Relaxed point defects in In2Mo3O12 (Pbcn)

Each is one defect in a periodic cell, named by the atoms that it adds and removes. Nearby atoms may have rearranged, and its site needn't be the most stable one. Unless it was free, the lattice is the bulk crystal's, which may come from another functional.

One interstitial Na atom (In8Mo12NaO48, net moment 1 μB), relaxed in r2SCAN with the lattice free:
69
Lattice="0.0762 9.4073 -0.0496 0.0269 -0.0503 9.7554 13.3883 9.4623 9.7424" pbc="T T T"
O 0.866 0.68 1.376
O 2.371 3.302 2.058
Mo 4.748 8.422 3.606
Mo 1.882 3.669 3.711
O 1.02 8.486 3.696
O 1.446 5.377 3.84
O 4.406 10.087 4.042
O 0.493 2.66 4.109
O 3.636 7.352 4.468
O 3.201 3.323 4.819
In 1.648 7.063 5.143
In 5.128 11.774 5.122
O 6.897 10.795 5.663
O 5.78 4.161 6.094
O 7.685 6.32 6.482
O 1.527 8.633 6.615
O 2.288 5.809 6.754
O 4.354 10.9 6.944
Mo 6.844 4.947 7.247
Mo 0.143 0.221 7.325
Na 9.012 7.871 7.748
O 8.128 13.198 7.776
O 8.738 10.302 7.88
O 0.842 1.546 8.241
Mo 2.076 5.62 8.495
O 5.875 5.568 8.579
O 5.294 8.68 8.614
Mo 4.837 10.399 8.561
O 2.382 3.942 8.912
O 0.409 6.011 8.921
O 6.192 11.4 9.068
O 3.203 6.647 9.387
In 8.317 11.708 9.381
In 11.93 16.465 9.427
O 3.503 10.663 9.677
O 10.013 8.126 9.791
In 5.211 7.026 9.984
O 10.342 12.092 9.985
In 1.629 2.311 10.064
O 7.307 7.473 10.354
O 13.104 12.766 10.471
O 11.118 14.818 10.472
O 7.745 13.171 10.844
Mo 8.676 8.437 10.92
O 8.252 10.144 10.89
Mo 11.439 13.135 10.899
O 12.68 17.22 11.254
O 5.408 5.47 11.482
O 4.59 8.239 11.607
Mo 6.717 13.814 12.127
Mo 13.365 18.568 12.161
O 9.143 7.946 12.534
O 11.231 12.948 12.641
O 11.979 10.133 12.882
O 5.935 12.514 13.017
O 7.636 5.344 13.295
O 6.429 7.972 13.807
In 8.329 7.081 14.302
In 11.813 11.751 14.336
O 10.28 15.488 14.599
O 9.841 11.452 14.918
O 9.029 8.688 15.439
O 12.96 16.18 15.363
O 11.998 13.472 15.665
Mo 11.564 15.18 15.747
O 12.519 10.337 15.789
Mo 8.64 10.449 15.793
O 11.002 15.661 17.378
O 12.607 18.119 18.098
